Relaxed structures: PbHfO3/CaHfO3 on CaHfO3(001)

Each layer is strained to the substrate's lattice, and an alloy is one ordered cell. In a superlattice, the layers' middles were held while the interfaces relaxed.

Bulk PbHfO3, strained in its (001) plane, started from a⁻a⁻c⁺ tilts (PbHfO3), relaxed in r2SCAN:
{"group": "Pnma", "cell": {"a": 5.641, "b": 8.447, "c": 5.641}, "sites": [["Hf", "4a", 0, 0, 0], ["O", "4c", 0.0058, 0.25, 0.0484], ["O", "8d", 0.198, 0.022, 0.6978], ["Pb", "4c", 0.0146, 0.75, 0.5041]]}

Bulk PbHfO3, strained in its (001) plane, started from a⁻a⁻c⁻ tilts (PbHfO3), relaxed in r2SCAN:
{"group": "C2/c", "cell": {"a": 10.14, "b": 5.641, "c": 5.641, "beta": 123.47}, "sites": [["Hf", "4d", 0.25, 0.25, 0.5], ["O", "4e", 0, 0.2809, 0.25], ["O", "8f", 0.2393, 0.0567, 0.1828], ["Pb", "4e", 0, 0.2598, 0.75]]}

Bulk CaHfO3, strained in its (001) plane, started from a⁻a⁻c⁻ tilts (CaHfO3), relaxed in r2SCAN:
{"group": "C2/c", "cell": {"a": 9.832, "b": 5.641, "c": 5.641, "beta": 124.82}, "sites": [["Ca", "4e", 0, 0.2435, 0.75], ["Hf", "4d", 0.25, 0.25, 0.5], ["O", "4e", 0, 0.1653, 0.25], ["O", "8f", 0.2094, 0.4433, 0.7663]]}

A superlattice of the two layers (11 Ca, 24 Hf, 72 O and 13 Pb atoms), relaxed in r2SCAN:
120
Lattice="5.641 0 0 0 5.641 0 0 -0.1565 49.4186" pbc="T T T"
Hf 2.789 2.799 0.011
Hf 0.031 5.619 0.011
O 3.965 1.157 0.357
O 4.496 3.977 0.358
O 0.538 0.193 1.999
Ca 5.603 2.569 1.957
O 2.282 3.014 1.999
Ca 2.857 5.39 1.957
O 3.934 1.11 3.552
O 4.527 3.931 3.552
Hf 5.629 -0.004 3.995
Hf 2.832 2.817 3.995
O 1.135 1.677 4.418
O 1.685 4.498 4.418
Ca 2.755 0.252 5.974
O 3.406 2.607 5.983
Ca 0.065 3.072 5.975
O 5.055 5.428 5.983
O 1.129 1.69 7.541
O 1.692 4.511 7.541
Hf 0 0 7.974
Hf 2.821 2.821 7.974
O 3.949 1.13 8.407
O 4.512 3.951 8.407
O 0.579 0.209 9.967
Ca 5.584 2.567 9.967
O 2.242 3.03 9.967
Ca 2.878 5.387 9.967
O 3.949 1.13 11.528
O 4.512 3.951 11.528
Hf 0 0 11.961
Hf 2.821 2.821 11.961
O 1.129 1.69 12.394
O 1.692 4.511 12.394
Ca 2.763 0.254 13.954
O 3.399 2.611 13.954
Ca 0.057 3.074 13.954
O 5.062 5.432 13.954
O 1.13 1.685 15.5
O 1.687 4.509 15.525
Hf 5.634 0.008 15.945
Hf 2.819 2.816 15.945
O 3.939 1.124 16.378
O 4.508 3.953 16.393
O 0.566 0.231 17.94
O 2.245 3.005 17.936
Ca 2.867 5.369 17.949
Ca 5.572 2.595 17.98
O 3.942 1.158 19.507
O 4.46 3.998 19.543
Hf 0.001 0.017 19.916
Hf 2.779 2.797 19.93
O 1.68 4.53 20.213
O 1.025 1.783 20.333
Pb 2.811 0.076 22.005
O 3.28 2.826 21.981
Ca 5.635 3.05 22.036
O 5.304 5.447 21.992
O 1.099 1.736 23.721
O 1.688 4.503 23.852
Hf 5.633 0.036 24.044
Hf 2.853 2.823 24.027
O 4.559 3.921 24.228
O 3.924 1.1 24.271
O 0.257 -0.009 26.161
Pb 2.783 -0.03 26.191
Pb 0.052 2.828 26.161
O 2.59 2.79 26.157
O 4.549 1.682 28.163
O 3.944 4.492 28.159
Hf 0.017 -0.03 28.271
Hf 2.821 2.78 28.265
O 1.75 1.046 28.394
O 1.101 3.877 28.381
Pb 2.882 -0.057 30.395
O 5.469 -0.048 30.387
O 3.005 2.778 30.387
Pb 5.586 2.775 30.387
O 1.091 1.669 32.41
O 1.73 4.49 32.41
Hf 0 -0.06 32.501
Hf 2.821 2.76 32.501
O 3.911 1.031 32.592
O 4.55 3.851 32.592
O 0.174 -0.072 34.616
Pb 2.765 -0.072 34.616
Pb 0.055 2.748 34.616
O 2.646 2.748 34.616
O 4.55 1.645 36.64
O 3.911 4.466 36.64
Hf 0 -0.084 36.731
Hf 2.821 2.736 36.731
O 1.73 1.007 36.822
O 1.091 3.827 36.822
Pb 2.876 -0.096 38.845
O 5.467 -0.096 38.845
O 2.995 2.724 38.845
Pb 5.586 2.724 38.845
O 1.09 1.626 40.869
O 1.73 4.446 40.869
Hf 0 -0.104 40.961
Hf 2.82 2.717 40.961
O 3.911 0.987 41.05
O 4.55 3.808 41.05
O 0.178 -0.117 43.074
Pb 2.76 -0.106 43.067
Pb 0.06 2.714 43.067
O 2.641 2.703 43.074
O 4.555 1.613 45.066
O 3.906 4.434 45.066
Hf 5.63 -0.122 45.194
Hf 2.831 2.698 45.194
O 1.706 0.994 45.302
O 1.114 3.815 45.302
O 5.388 -0.12 47.302
O 3.073 2.699 47.302
Pb 5.599 2.662 47.272
Pb 2.861 5.484 47.272
O 1.063 1.605 49.185
O 1.757 4.425 49.185
